Relaxed surfaces of AsOCl (P4/nmm)

Miller indices refer to the conventional cell with roughly a = 3.5 Å, c = 7.5 Å. A slab's termination, or an adsorbate's site, needn't be the most stable one. Unless it was free, the lattice is the bulk crystal's, which may come from another functional.

A (201) slab (14 As, 14 Cl and 14 O atoms), relaxed in r2SCAN+rVV10 with the first 16 atoms held:
42
Lattice="3.5174 0 0 0 15.7057 0 0 0 25.2855" pbc="T T F"
As 2.638 13.233 10.677
O 2.638 6.474 10.929
O 0.879 14.327 10.929
As 0.879 7.569 11.18
Cl 2.638 1.062 11.489
Cl 0.879 11.493 12.082
As 2.638 4.986 12.391
O 0.879 6.08 12.643
O 2.638 13.933 12.643
As 0.879 15.028 12.894
Cl 2.638 8.521 13.203
Cl 0.879 3.246 13.796
As 2.638 12.445 14.105
O 2.638 5.687 14.357
O 0.879 13.539 14.357
As 0.879 6.781 14.608
Cl 0.879 4.887 6.918
O 2.638 7.293 7.372
As 2.638 14.214 7.382
O 0.879 15.325 7.433
As 0.879 8.302 7.87
Cl 0.879 12.352 7.991
Cl 2.638 1.913 8.129
As 2.638 5.751 8.482
As 0.879 0.469 9.128
O 0.879 7.04 9.128
O 2.638 14.66 9.097
Cl 2.638 9.554 9.367
Cl 0.879 4.127 10.308
Cl 2.638 0.181 14.978
Cl 0.879 10.46 15.918
As 2.638 3.839 16.158
O 0.879 5.353 16.188
O 2.638 12.974 16.157
As 0.879 14.262 16.804
Cl 0.879 2.395 17.157
Cl 2.638 7.661 17.295
As 2.638 11.712 17.415
O 2.638 4.688 17.853
As 0.879 5.8 17.903
O 0.879 12.721 17.913
Cl 2.638 15.127 18.367

A (001) slab (4 As, 4 Cl and 4 O atoms), relaxed in r2SCAN+rVV10 with the first 4 atoms held:
12
Lattice="3.5174 0 0 0 3.5174 0 0 0 26.5409" pbc="T T F"
As 2.638 2.638 10.567
Cl 0.879 0.879 11.948
Cl 2.638 2.638 14.593
As 0.879 0.879 15.974
Cl 2.638 2.638 6.928
As 0.879 0.879 8.32
O 2.638 0.879 9.443
O 0.879 2.638 9.443
O 2.638 0.879 17.098
O 0.879 2.638 17.098
As 2.638 2.638 18.221
Cl 0.879 0.879 19.613

A (103) slab (12 As, 12 Cl and 12 O atoms), relaxed in r2SCAN+rVV10 with the first 18 atoms held:
36
Lattice="3.5174 0 0 0 13.0354 0 0 0 29.2918" pbc="T T F"
As 0.879 1.594 11.941
Cl 2.638 3.828 12.026
O 0.879 12.546 12.064
Cl 0.879 6.805 13.135
O 2.638 11.122 13.097
As 2.638 9.039 13.221
As 0.879 11.782 14.006
Cl 2.638 0.981 14.091
O 0.879 9.699 14.13
Cl 0.879 3.958 15.201
O 2.638 8.275 15.162
As 2.638 6.192 15.286
As 0.879 8.934 16.071
O 0.879 6.851 16.195
Cl 2.638 11.169 16.156
O 2.638 5.428 17.227
Cl 0.879 1.111 17.266
As 2.638 3.345 17.351
Cl 0.879 2.757 6.947
As 2.638 2.325 8.657
O 2.638 4.138 9.027
Cl 0.879 12.626 9.05
O 0.879 2.63 9.954
As 0.879 4.403 10.165
As 2.638 12.067 11.016
O 2.638 0.987 11.098
Cl 0.879 9.589 11.076
O 0.879 3.952 18.194
Cl 2.638 8.384 18.216
As 0.879 5.907 18.276
As 2.638 0.536 19.127
O 2.638 2.308 19.338
Cl 2.638 5.347 20.242
O 0.879 0.801 20.265
As 0.879 2.614 20.635
Cl 2.638 2.181 22.345

A (001) slab (6 As, 6 Cl and 6 O atoms), relaxed in r2SCAN+rVV10 with the first 6 atoms held:
18
Lattice="3.5174 0 0 0 3.5174 0 0 0 34.1943" pbc="T T F"
Cl 2.638 2.638 14.593
As 0.879 0.879 15.974
O 2.638 0.879 17.097
O 0.879 2.638 17.097
As 2.638 2.638 18.22
Cl 0.879 0.879 19.601
Cl 2.638 2.638 6.928
As 0.879 0.879 8.32
O 2.638 0.879 9.443
O 0.879 2.638 9.443
As 2.638 2.638 10.567
Cl 0.879 0.879 11.948
Cl 2.638 2.638 22.247
As 0.879 0.879 23.628
O 2.638 0.879 24.751
O 0.879 2.638 24.751
As 2.638 2.638 25.874
Cl 0.879 0.879 27.266
